Relaxed structures from a DFT study of interstitial H in amorphous Ga-Zn oxide (Ga:Zn = 2:1)

They can include metastable forms and reference structures, such as a clean host or a free molecule. Learned potentials proposed many of the starting structures, and made any amorphous part.

A periodic cell (Ga48HO96Zn24, charge +1), relaxed in r2SCAN:
169
Lattice="12.835 0 0 0 12.835 0 0 0 12.835" pbc="T T T"
Ga 4.926 2.125 0.049
Ga 9.097 8.079 0.053
O 1.429 9.984 0.23
Ga 10.872 3.2 0.285
O 9.185 3.687 0.393
O 3.738 8.261 0.398
O 6.659 2.491 0.508
O 11.561 12.133 0.54
O 8.989 0.349 0.623
O 2.95 5.456 0.669
O 10.707 7.172 0.697
O 9.279 9.876 0.685
Ga 1.846 1.408 0.76
O 5.604 5.96 0.859
Ga 3.257 9.957 0.893
O 0.647 7.035 1.003
Ga 0.249 11.182 1.105
O 3.573 1.708 1.195
Ga 7.559 1.149 1.532
Ga 4.056 6.849 1.516
O 8.45 7.099 1.535
O 6.229 12.759 1.607
O 11.989 9.774 1.84
Zn 10.609 0.402 1.979
O 11.093 2.482 1.99
Zn 1.571 5.564 1.988
Ga 6.833 6.582 2.073
Ga 0.06 8.234 2.257
Ga 10.208 10.035 2.289
O 1.042 1.67 2.45
Ga 10.078 6.912 2.546
O 12.833 4.743 2.619
O 5.51 7.808 2.579
O 3.626 10.556 2.607
O 4.97 3.823 2.839
O 1.021 11.618 2.773
O 8.134 2.172 2.913
Ga 12.642 2.974 2.912
Zn 5.032 12.017 2.939
O 9.826 11.681 2.95
Zn 3.716 2.313 3.056
Zn 9.577 3.428 3.079
O 3.127 6.334 3.107
O 1.519 8.664 3.296
Zn 6.742 3.468 3.374
O 7.259 5.42 3.445
O 11.796 7.276 3.361
O 9.586 8.664 3.363
O 10.187 5.27 3.504
Ga 0.541 0.305 3.682
Ga 2.111 10.357 3.678
O 11.569 0.595 3.891
O 4.519 0.793 3.862
Ga 4.057 4.925 3.956
Ga 5.668 8.993 3.951
O 6.134 10.771 4.034
O 2.703 3.642 4.137
Ga 12.077 5.675 4.246
Zn 2.022 7.286 4.549
Ga 10.169 12.033 4.728
O 12.595 3.1 4.766
O 7.085 8.044 4.854
Ga 6.789 6.178 5.048
Ga 8.731 8.928 4.976
O 9.65 3.103 5.142
O 0.946 5.693 5.074
O 6.647 2.774 5.226
O 4.316 8.983 5.175
O 1.348 0.538 5.284
Ga 5.433 1.343 5.338
Ga 1.346 3.868 5.32
O 4.991 5.834 5.289
O 8.689 10.765 5.324
Zn 9.643 4.992 5.53
O 2.145 10.587 5.461
Zn 11.229 1.893 5.553
Ga 6.97 11.323 5.604
O 11.502 11.269 5.707
O 9.505 0.606 5.822
Ga 8.232 2.047 5.844
O 6.832 0.293 6.009
O 11.29 5.807 6.017
Ga 3.968 10.552 6.145
Ga 2.862 0.728 6.312
O 4.066 2.15 6.336
O 7.963 5.551 6.302
Zn 4.389 7.416 6.33
O 4.232 12.356 6.285
O 2.458 7.334 6.448
O 9.577 8.41 6.479
Zn 0.17 12.286 6.509
O 12.597 8.568 6.691
Zn 11.037 9.717 6.729
Zn 1.509 9.274 6.906
O 5.956 10.579 7.036
O 1.826 3.94 7.085
O 11.911 0.979 7.228
Ga 11.956 6.97 7.28
Ga 1.925 5.793 7.362
Zn 10.018 0.003 7.59
O 8.125 2.88 7.667
O 3.246 10.044 7.83
Zn 5.84 12.438 7.848
Zn 4.756 2.982 7.923
Ga 7.482 4.654 7.87
Zn 8.951 7.414 7.933
O 2.016 0.545 7.959
O 5.385 7.505 7.956
O 0.667 11.04 7.977
O 5.691 4.604 8.289
O 0.47 6.288 8.394
Zn 5.153 9.359 8.411
O 10.555 11.028 8.448
Zn 1.871 2.535 8.55
O 10.802 7.508 8.636
Ga 2.426 11.629 8.644
O 8.048 12.528 8.582
O 5.992 1.442 8.727
O 2.983 5.934 8.895
O 8.144 6.038 8.937
Ga 11.881 1.44 9.007
Ga 7.891 1.567 9.02
Ga 4.797 6.086 8.958
O 10.059 1.343 9.158
Ga 12.225 11.116 9.3
O 4.257 12.216 9.273
O 3.548 2.549 9.445
Ga 8.957 11.199 9.507
O 0.169 2.761 9.562
O 8.156 9.567 9.653
Ga 4.557 1.117 9.916
Ga 1.415 6.492 10.042
O 12.387 12.771 10.145
Ga 11.452 8.066 10.212
O 5.179 9.428 10.389
O 12.432 9.664 10.442
O 2.112 11.006 10.385
H 9.231 8.758 10.525
Zn 7.557 6.508 10.647
O 2.218 8.059 10.669
O 8.094 1.979 10.824
O 5.097 6.437 10.772
Zn 4.02 11.056 10.824
O 1.539 4.864 10.931
O 12.567 6.91 11.042
Ga 6.91 9.502 11.041
Zn 9.737 0.997 11.106
O 9.885 8.299 11.14
O 9.717 11.863 11.075
Ga 0.223 3.538 11.214
Ga 1.325 9.575 11.207
Zn 4.068 8.013 11.329
O 7.16 4.773 11.429
O 5.013 0.796 11.642
O 11.452 1.896 11.881
O 7.438 7.944 11.908
Ga 12.346 0.241 11.977
O 4.439 3.684 11.959
O 7.188 11.056 11.981
Ga 7.854 3.25 12.11
Ga 5.516 5.176 12.07
Ga 2.705 4.244 12.209
O 11.963 4.51 12.396
O 1.474 2.838 12.476
O 4.185 11.062 12.678
Ga 8.87 11.478 12.673
Zn 5.755 12.11 12.727
Ga 12.173 6.361 12.758
O 1.126 12.781 12.83

A periodic cell (Ga48HO96Zn24, charge +1), relaxed in HSE06:
169
Lattice="12.835 0 0 0 12.835 0 0 0 12.835" pbc="T T T"
Ga 4.924 2.126 0.042
Ga 9.099 8.089 0.054
O 1.427 9.995 0.221
Ga 10.877 3.197 0.275
O 9.195 3.686 0.355
O 3.735 8.266 0.407
O 6.66 2.477 0.486
O 11.575 12.14 0.54
O 8.979 0.333 0.653
O 2.949 5.465 0.672
O 10.69 7.154 0.689
O 9.285 9.882 0.685
Ga 1.846 1.417 0.759
O 5.603 5.97 0.861
Ga 3.253 9.963 0.888
O 0.624 7.029 1.003
Ga 0.245 11.179 1.105
O 3.569 1.727 1.189
Ga 7.552 1.151 1.532
Ga 4.057 6.854 1.518
O 8.445 7.12 1.539
O 6.215 12.773 1.613
O 11.984 9.769 1.829
Zn 10.608 0.392 1.981
O 11.098 2.494 1.983
Zn 1.566 5.577 1.989
Ga 6.832 6.594 2.07
Ga 0.051 8.234 2.252
Ga 10.208 10.032 2.29
O 1.04 1.669 2.446
Ga 10.068 6.913 2.541
O 0.001 4.737 2.624
O 5.513 7.814 2.58
O 3.6 10.57 2.597
O 4.974 3.824 2.846
O 1 11.613 2.775
O 8.132 2.194 2.89
Ga 12.644 2.971 2.912
Zn 5.029 12.019 2.949
O 9.842 11.671 2.963
Zn 3.723 2.318 3.055
Zn 9.594 3.421 3.083
O 3.135 6.335 3.106
O 11.784 7.278 3.345
O 1.503 8.66 3.293
Zn 6.747 3.482 3.374
O 7.26 5.432 3.437
O 9.588 8.665 3.366
O 10.187 5.277 3.504
Ga 0.538 0.307 3.677
Ga 2.094 10.353 3.667
O 11.571 0.602 3.887
O 4.512 0.795 3.875
Ga 4.062 4.928 3.954
Ga 5.676 8.985 3.958
O 6.123 10.763 4.039
O 2.718 3.649 4.155
Ga 12.068 5.686 4.232
Zn 2.019 7.282 4.546
Ga 10.15 12.029 4.739
O 12.619 3.082 4.763
O 7.095 8.041 4.85
O 0.93 5.698 5.046
Ga 6.799 6.178 5.042
Ga 8.734 8.931 4.975
O 9.663 3.102 5.147
O 6.665 2.756 5.216
O 4.332 8.97 5.184
O 1.358 0.502 5.273
Ga 5.443 1.346 5.333
Ga 1.345 3.89 5.311
O 5.006 5.832 5.278
O 8.671 10.763 5.315
O 2.149 10.551 5.449
Zn 9.654 4.991 5.534
Zn 11.241 1.889 5.55
Ga 6.955 11.315 5.61
O 11.486 11.275 5.712
O 9.494 0.608 5.822
Ga 8.246 2.059 5.851
O 6.811 0.278 6.016
O 11.297 5.814 6.015
Ga 3.955 10.529 6.144
Ga 2.867 0.715 6.299
O 4.08 2.124 6.348
O 7.963 5.538 6.295
Zn 4.39 7.398 6.329
O 4.217 12.328 6.281
O 2.461 7.306 6.444
O 9.572 8.422 6.481
Zn 0.16 12.29 6.51
O 12.595 8.564 6.715
Zn 11.041 9.717 6.731
Zn 1.505 9.272 6.909
O 5.953 10.575 7.043
O 1.828 3.952 7.075
O 11.914 0.984 7.231
Ga 11.963 6.962 7.287
Ga 1.938 5.789 7.385
Zn 10.015 0.022 7.6
O 8.111 2.878 7.669
O 3.239 10.042 7.83
Zn 5.784 12.443 7.818
O 2.022 0.543 7.945
Zn 4.766 2.972 7.935
Ga 7.481 4.657 7.867
Zn 8.966 7.419 7.942
O 5.368 7.497 7.964
O 0.665 11.05 7.978
O 5.693 4.606 8.288
O 0.479 6.289 8.401
Zn 5.153 9.351 8.413
Zn 1.878 2.531 8.54
O 10.563 11.038 8.462
O 10.81 7.49 8.643
Ga 2.422 11.63 8.637
O 8.087 12.546 8.583
O 5.986 1.424 8.734
O 2.987 5.934 8.91
O 8.147 6.035 8.931
Ga 11.895 1.444 9.009
Ga 7.875 1.562 9.016
Ga 4.799 6.08 8.97
O 10.082 1.377 9.151
Ga 12.23 11.12 9.302
O 4.241 12.218 9.272
O 3.551 2.538 9.443
Ga 8.97 11.211 9.513
O 0.182 2.758 9.569
O 8.166 9.588 9.673
Ga 4.552 1.108 9.92
Ga 1.415 6.495 10.052
O 12.383 12.771 10.15
Ga 11.453 8.067 10.213
O 5.188 9.424 10.392
O 12.435 9.659 10.431
O 2.106 10.998 10.373
H 9.239 8.776 10.536
Zn 7.58 6.486 10.656
O 2.214 8.06 10.679
O 8.098 1.984 10.808
O 5.09 6.43 10.78
Zn 4.011 11.043 10.813
O 1.544 4.872 10.942
O 12.563 6.912 11.043
Ga 6.916 9.505 11.047
Zn 9.749 1.011 11.075
O 9.892 8.313 11.14
O 9.704 11.881 11.086
Ga 0.235 3.547 11.211
Ga 1.321 9.575 11.204
Zn 4.069 8.01 11.337
O 7.151 4.769 11.439
O 5.003 0.794 11.644
O 11.454 1.89 11.884
O 7.456 7.944 11.896
Ga 12.354 0.246 11.979
O 4.434 3.692 11.971
O 7.185 11.047 12.002
Ga 7.854 3.243 12.098
Ga 5.512 5.179 12.078
Ga 2.704 4.25 12.221
O 11.964 4.507 12.385
O 1.474 2.849 12.48
O 4.185 11.051 12.666
Ga 8.863 11.483 12.678
Zn 5.747 12.105 12.739
Ga 12.16 6.357 12.752
O 1.129 12.795 12.83

A periodic cell (Ga48O96Zn24), relaxed in r2SCAN:
168
Lattice="12.835 0 0 0 12.835 0 0 0 12.835" pbc="T T T"
Ga 4.978 2.154 0.025
O 1.164 12.818 0.009
Ga 9.147 8.012 0.091
O 1.441 9.992 0.242
Ga 10.908 3.198 0.278
O 9.234 3.725 0.371
O 3.744 8.254 0.412
O 6.712 2.494 0.505
O 9.021 0.311 0.583
O 11.602 12.125 0.558
O 2.994 5.429 0.689
O 9.354 9.838 0.658
Ga 1.892 1.449 0.76
O 5.658 5.953 0.831
O 10.865 7.265 0.905
Ga 3.274 9.954 0.895
O 0.705 7.033 1.033
Ga 0.278 11.179 1.138
O 3.628 1.726 1.182
Ga 7.6 1.133 1.508
Ga 4.097 6.822 1.501
O 8.531 7.025 1.564
O 6.302 12.705 1.558
O 12.03 9.789 1.915
Zn 10.637 0.393 1.978
O 11.119 2.502 1.998
Zn 1.604 5.55 1.98
Ga 6.879 6.564 2.058
Ga 0.057 8.206 2.286
Ga 10.235 10.025 2.297
O 1.067 1.689 2.453
Ga 10.145 6.916 2.643
O 5.547 7.786 2.575
O 3.649 10.564 2.604
O 0.057 4.764 2.709
O 5.007 3.831 2.85
O 1.062 11.644 2.789
O 8.182 2.166 2.885
Ga 12.662 2.988 2.926
Zn 5.082 12.005 2.901
Zn 3.779 2.308 3.049
O 9.838 11.676 2.952
Zn 9.61 3.436 3.122
O 3.152 6.327 3.111
O 1.551 8.67 3.282
Zn 6.777 3.448 3.387
O 7.269 5.408 3.446
O 9.611 8.666 3.396
O 11.871 7.288 3.504
O 10.239 5.267 3.569
Ga 0.56 0.323 3.697
Ga 2.136 10.359 3.684
O 4.612 0.792 3.825
O 11.581 0.603 3.888
Ga 5.685 8.976 3.948
Ga 4.074 4.919 3.963
O 6.164 10.754 4.015
O 2.74 3.611 4.145
Ga 12.137 5.668 4.347
Zn 2.05 7.294 4.532
Ga 10.163 12.045 4.737
O 12.612 3.088 4.785
O 7.099 8.038 4.859
Ga 6.787 6.17 5.047
Ga 8.746 8.922 5.014
O 6.669 2.724 5.222
O 9.679 3.12 5.176
O 1.027 5.648 5.193
O 4.324 8.992 5.164
O 1.35 0.569 5.311
Ga 1.393 3.786 5.344
O 4.984 5.844 5.295
O 8.694 10.773 5.325
Ga 5.449 1.294 5.364
O 2.143 10.598 5.467
Zn 11.243 1.893 5.58
Zn 9.657 5.026 5.588
Ga 6.965 11.308 5.6
O 11.503 11.312 5.732
O 9.511 0.623 5.849
Ga 8.26 2.097 5.902
O 6.838 0.257 6.06
O 11.315 5.802 6.086
Ga 3.968 10.552 6.153
O 4.24 12.358 6.238
Ga 2.872 0.72 6.344
O 7.925 5.458 6.259
Zn 4.361 7.422 6.336
O 4.088 2.134 6.358
O 2.43 7.405 6.431
O 9.562 8.438 6.536
Zn 0.178 12.302 6.562
O 12.575 8.578 6.65
Zn 11.036 9.743 6.732
Zn 1.492 9.265 6.89
O 5.947 10.565 7.033
O 1.807 3.904 7.115
O 11.92 1 7.27
Ga 1.819 5.813 7.263
Ga 11.87 7.043 7.336
Zn 10.029 12.833 7.611
O 8.134 2.919 7.713
O 3.239 10.052 7.834
Zn 4.799 2.986 7.941
Ga 7.513 4.753 7.921
O 5.37 7.502 7.948
Zn 5.92 12.412 7.893
O 2.01 0.512 7.976
O 0.631 11.014 8.027
Zn 8.846 7.883 8.249
O 5.712 4.617 8.327
O 0.418 6.307 8.384
Zn 5.154 9.348 8.418
O 10.536 11.026 8.447
Zn 1.879 2.535 8.569
O 8.029 12.513 8.622
O 6.009 1.44 8.743
O 10.791 7.709 8.684
Ga 2.404 11.6 8.671
O 2.94 5.966 8.774
O 8.192 6.161 8.897
Ga 7.91 1.58 9.043
Ga 4.759 6.088 8.95
Ga 11.881 1.433 9.061
O 10.055 1.317 9.191
O 4.264 12.195 9.282
Ga 12.179 11.068 9.354
O 3.561 2.528 9.452
O 8.104 9.489 9.482
Ga 8.93 11.133 9.494
O 0.185 2.747 9.614
Ga 4.57 1.094 9.919
Ga 1.442 6.514 9.988
O 12.382 12.745 10.17
Ga 11.348 7.985 10.361
O 5.2 9.402 10.387
O 2.095 10.984 10.411
O 2.213 8.095 10.632
O 12.323 9.648 10.564
O 4.86 6.375 10.779
Zn 8.212 6.489 10.761
Zn 4.022 11.008 10.82
O 8.107 1.974 10.85
O 1.629 4.888 10.894
Ga 6.968 9.38 10.994
O 12.644 6.914 11.077
O 9.726 11.788 11.051
Zn 9.724 0.937 11.15
Ga 0.312 3.597 11.227
Ga 1.274 9.555 11.225
O 9.868 7.496 11.295
Zn 4.048 8.032 11.338
O 7.3 4.844 11.385
O 5.056 0.798 11.643
O 11.434 1.86 11.905
O 4.566 3.727 11.939
O 7.224 10.997 11.888
Ga 12.383 0.245 11.998
Ga 5.648 5.269 11.985
O 7.431 7.92 11.975
Ga 7.891 3.282 12.105
Ga 2.828 4.285 12.155
O 12.028 4.514 12.429
O 1.571 2.879 12.46
Ga 8.872 11.421 12.649
O 4.206 11.059 12.676
Zn 5.804 12.074 12.666
Ga 12.196 6.39 12.792

A periodic cell (Ga48HO96Zn24, charge -1), relaxed in r2SCAN:
169
Lattice="12.835 0 0 0 12.835 0 0 0 12.835" pbc="T T T"
Ga 5.05 2.199 0.032
O 1.215 12.742 0.036
Ga 9.133 8.019 0.064
O 1.394 9.92 0.227
Ga 10.784 3.221 0.253
O 3.769 8.246 0.379
O 11.595 12.126 0.506
O 6.798 2.51 0.558
O 2.986 5.448 0.638
O 9.381 9.841 0.603
O 8.929 0.221 0.717
Ga 1.937 1.409 0.745
O 10.813 7.268 0.846
Ga 3.236 9.936 0.844
O 5.651 5.94 0.88
O 0.678 7.008 0.994
O 9.345 4.222 1.122
Ga 0.282 11.186 1.097
O 3.69 1.691 1.161
Ga 4.071 6.818 1.489
Ga 7.538 1.062 1.606
O 8.489 7.122 1.59
O 6.119 12.783 1.592
Zn 10.626 0.373 1.948
Zn 1.578 5.511 1.929
O 12.041 9.786 1.878
O 11.091 2.383 1.954
Ga 6.861 6.611 2.086
Ga 0.073 8.204 2.239
Ga 10.25 10.01 2.25
O 1.102 1.675 2.444
O 0.021 4.717 2.643
Ga 10.124 6.912 2.602
O 5.509 7.809 2.584
O 3.629 10.532 2.562
O 4.979 3.818 2.832
O 1.057 11.619 2.765
Ga 12.615 2.939 2.862
O 9.855 11.642 2.937
O 8.103 2.084 2.995
Zn 3.71 2.317 3.015
Zn 9.549 3.493 2.974
Zn 4.979 12.013 2.953
O 3.137 6.304 3.086
O 1.56 8.631 3.259
Zn 6.759 3.475 3.353
O 11.864 7.294 3.434
O 9.626 8.678 3.376
O 7.256 5.425 3.457
O 10.232 5.325 3.62
Ga 0.573 0.305 3.671
Ga 2.12 10.33 3.652
O 11.598 0.541 3.902
O 4.421 0.775 3.887
Ga 4.071 4.922 3.96
Ga 5.651 8.991 3.958
O 6.121 10.768 4.012
O 2.734 3.627 4.154
Ga 12.091 5.668 4.281
Zn 2.031 7.256 4.529
O 12.605 3.044 4.738
Ga 10.183 12.005 4.711
O 7.08 8.04 4.849
Ga 8.724 8.935 4.958
O 9.617 3.084 5.081
O 0.957 5.658 5.102
Ga 6.782 6.171 5.063
O 6.593 2.83 5.214
O 4.322 8.962 5.205
O 1.32 0.504 5.306
Ga 5.39 1.4 5.3
Ga 1.345 3.825 5.306
O 4.986 5.837 5.306
O 8.665 10.762 5.308
O 2.121 10.555 5.427
Zn 11.202 1.878 5.522
Zn 9.651 4.952 5.536
Ga 6.955 11.353 5.576
Ga 8.191 1.99 5.714
O 9.505 0.586 5.776
O 11.455 11.239 5.761
O 6.815 0.333 5.857
O 11.304 5.748 6.084
Ga 3.895 10.465 6.232
Ga 2.836 0.666 6.321
O 4.014 2.104 6.345
O 7.965 5.535 6.315
O 4.201 12.28 6.293
O 2.475 7.299 6.423
Zn 4.392 7.432 6.403
O 9.528 8.389 6.474
Zn 0.097 12.306 6.543
O 12.572 8.533 6.663
Zn 11.001 9.676 6.777
Zn 1.44 9.276 6.914
O 5.967 10.559 7.013
O 1.836 3.902 7.076
O 11.853 0.998 7.255
Ga 1.953 5.76 7.344
Ga 11.988 6.934 7.303
Zn 9.986 0.007 7.583
O 8.05 2.778 7.592
Zn 9.003 7.189 7.808
O 3.041 10.051 7.832
Zn 5.583 12.357 7.808
Zn 4.657 2.972 7.934
Ga 7.473 4.559 7.855
O 5.535 7.45 7.929
O 1.964 0.508 7.959
O 0.488 11.045 8.029
O 5.687 4.539 8.307
O 0.499 6.246 8.389
O 8.011 12.479 8.378
Zn 6.019 9.236 8.46
O 10.428 10.96 8.479
O 5.814 1.328 8.595
Zn 1.807 2.513 8.567
O 10.796 7.494 8.607
Ga 2.265 11.582 8.669
Ga 7.7 1.443 8.87
O 3.033 5.935 8.85
O 8.218 5.887 8.917
Ga 4.852 6.075 8.957
Ga 11.835 1.438 9.063
O 10.018 1.322 9.169
O 4.125 12.179 9.319
Ga 12.072 11.066 9.377
Ga 8.782 11.154 9.426
O 3.487 2.527 9.483
O 7.731 9.66 9.521
O 0.157 2.743 9.583
Ga 4.473 1.068 9.931
Ga 1.391 6.442 10.052
O 12.29 12.729 10.191
Ga 11.293 7.933 10.281
H 7.691 1.67 10.438
O 5.157 9.324 10.368
O 1.975 10.928 10.4
O 12.243 9.594 10.52
Zn 8.194 6.505 10.717
O 2.166 8.03 10.656
Zn 3.929 10.836 10.713
O 4.999 6.382 10.771
O 1.566 4.814 10.91
Zn 9.392 1.035 10.999
O 9.423 11.907 11.01
O 12.59 6.912 11.058
O 9.786 7.575 11.207
Ga 6.834 9.407 11.177
Ga 1.188 9.485 11.213
Ga 0.263 3.426 11.339
Zn 4.008 7.967 11.291
O 5.145 0.869 11.61
O 7.427 4.891 11.607
O 9.443 2.67 11.901
O 4.623 3.758 11.937
Ga 12.437 0.274 12.004
Ga 5.708 5.281 12.025
O 7.4 7.894 11.993
O 11.983 2.024 12.07
Ga 2.854 4.276 12.109
O 7.073 10.947 12.142
O 11.967 4.535 12.438
O 1.713 2.846 12.459
O 4.071 11.072 12.579
Ga 8.128 3.639 12.718
Ga 8.779 11.428 12.681
Zn 5.63 12.11 12.712
Ga 12.152 6.352 12.777

A periodic cell (Ga48HO96Zn24, charge -1), relaxed in HSE06:
169
Lattice="12.835 0 0 0 12.835 0 0 0 12.835" pbc="T T T"
Ga 5.047 2.2 0.025
O 1.221 12.755 0.038
Ga 9.132 8.024 0.06
Ga 10.788 3.22 0.247
O 1.392 9.933 0.217
O 3.765 8.252 0.387
O 6.798 2.502 0.537
O 11.61 12.137 0.504
O 2.985 5.46 0.641
O 9.38 9.843 0.604
O 8.919 0.202 0.743
Ga 1.938 1.418 0.748
O 10.8 7.257 0.84
Ga 3.233 9.943 0.836
O 5.651 5.954 0.88
O 0.657 7.004 0.995
O 9.351 4.22 1.105
Ga 0.277 11.184 1.095
O 3.687 1.712 1.157
Ga 4.073 6.824 1.491
Ga 7.531 1.066 1.6
O 8.484 7.132 1.587
O 6.112 12.792 1.591
Zn 10.624 0.367 1.949
O 11.1 2.387 1.949
Zn 1.575 5.527 1.934
O 12.034 9.779 1.861
Ga 6.86 6.62 2.085
Ga 0.061 8.203 2.234
Ga 10.248 10.004 2.249
O 1.099 1.671 2.444
O 0.024 4.709 2.646
Ga 10.114 6.911 2.594
O 5.514 7.815 2.587
O 3.603 10.547 2.55
O 4.984 3.828 2.839
O 1.033 11.614 2.766
Ga 12.618 2.936 2.865
O 9.874 11.631 2.947
O 8.099 2.103 2.97
Zn 3.724 2.326 3.017
Zn 9.559 3.491 2.957
Zn 4.979 12.014 2.956
O 3.146 6.309 3.086
O 1.542 8.629 3.257
Zn 6.76 3.483 3.363
O 11.849 7.296 3.421
O 9.622 8.676 3.375
O 7.259 5.435 3.452
O 10.23 5.328 3.614
Ga 2.103 10.326 3.637
Ga 0.567 0.306 3.669
O 11.598 0.543 3.904
O 4.434 0.784 3.888
Ga 4.077 4.93 3.96
Ga 5.66 8.985 3.967
O 6.112 10.762 4.018
O 2.748 3.64 4.168
Ga 12.081 5.678 4.267
Zn 2.028 7.254 4.527
O 12.63 3.027 4.735
Ga 10.171 12.003 4.718
O 7.091 8.038 4.847
Ga 8.729 8.938 4.957
O 9.624 3.078 5.084
O 0.94 5.665 5.075
Ga 6.796 6.173 5.059
O 6.606 2.809 5.211
O 4.34 8.957 5.216
O 1.326 0.469 5.298
Ga 5.397 1.392 5.304
Ga 1.345 3.85 5.297
O 5.004 5.837 5.298
O 8.649 10.76 5.296
O 2.124 10.522 5.411
Zn 11.208 1.876 5.518
Zn 9.661 4.944 5.533
Ga 6.944 11.346 5.582
Ga 8.201 1.996 5.724
O 9.495 0.585 5.775
O 11.436 11.246 5.772
O 6.802 0.319 5.876
O 11.307 5.755 6.079
Ga 3.883 10.454 6.224
Ga 2.834 0.66 6.313
O 7.97 5.528 6.311
O 4.186 12.265 6.276
O 4.023 2.084 6.353
O 2.484 7.27 6.418
Zn 4.4 7.42 6.403
O 9.522 8.399 6.477
Zn 0.085 12.31 6.547
O 12.57 8.528 6.68
Zn 11.002 9.673 6.782
Zn 1.433 9.285 6.911
O 5.964 10.562 7.021
O 1.839 3.916 7.065
O 11.851 1.002 7.26
Ga 12 6.924 7.306
Ga 1.971 5.757 7.368
Zn 9.989 0.015 7.588
O 8.044 2.78 7.594
Zn 9.023 7.183 7.809
O 3.031 10.06 7.825
Zn 5.55 12.361 7.791
O 1.965 0.506 7.948
Zn 4.67 2.964 7.941
Ga 7.476 4.564 7.855
O 5.528 7.449 7.942
O 0.482 11.054 8.033
O 5.692 4.544 8.301
O 0.512 6.247 8.394
O 8.042 12.489 8.384
Zn 6.019 9.236 8.467
O 10.433 10.961 8.499
O 5.815 1.317 8.603
Zn 1.811 2.516 8.559
O 10.808 7.477 8.609
Ga 2.26 11.586 8.664
Ga 7.694 1.439 8.86
O 3.042 5.935 8.867
O 8.226 5.88 8.915
Ga 4.859 6.072 8.967
Ga 11.843 1.441 9.067
O 10.033 1.34 9.168
O 4.112 12.184 9.316
Ga 12.076 11.069 9.385
Ga 8.788 11.159 9.432
O 3.491 2.517 9.475
O 7.725 9.679 9.53
O 0.166 2.74 9.587
Ga 4.471 1.064 9.932
Ga 1.388 6.442 10.064
O 12.286 12.73 10.198
Ga 11.295 7.929 10.28
H 7.688 1.688 10.428
O 5.158 9.322 10.377
O 1.969 10.92 10.388
O 12.247 9.588 10.513
Zn 8.21 6.487 10.723
O 2.162 8.026 10.667
Zn 3.922 10.832 10.701
O 5.006 6.376 10.778
O 1.568 4.817 10.919
Zn 9.39 1.037 10.977
O 9.405 11.91 11.02
O 12.587 6.911 11.06
O 9.794 7.573 11.208
Ga 6.833 9.412 11.179
Ga 1.187 9.485 11.209
Ga 0.266 3.43 11.34
Zn 4.01 7.959 11.298
O 5.134 0.871 11.609
O 7.423 4.887 11.62
O 9.444 2.65 11.915
O 4.615 3.766 11.95
Ga 12.45 0.282 12.006
Ga 5.707 5.278 12.033
O 7.414 7.901 11.981
O 11.991 2.028 12.067
Ga 2.849 4.283 12.124
O 7.069 10.939 12.157
O 11.961 4.536 12.428
O 1.708 2.857 12.469
O 4.072 11.065 12.566
Ga 8.133 3.629 12.713
Ga 8.769 11.427 12.688
Zn 5.624 12.108 12.715
Ga 12.14 6.349 12.773
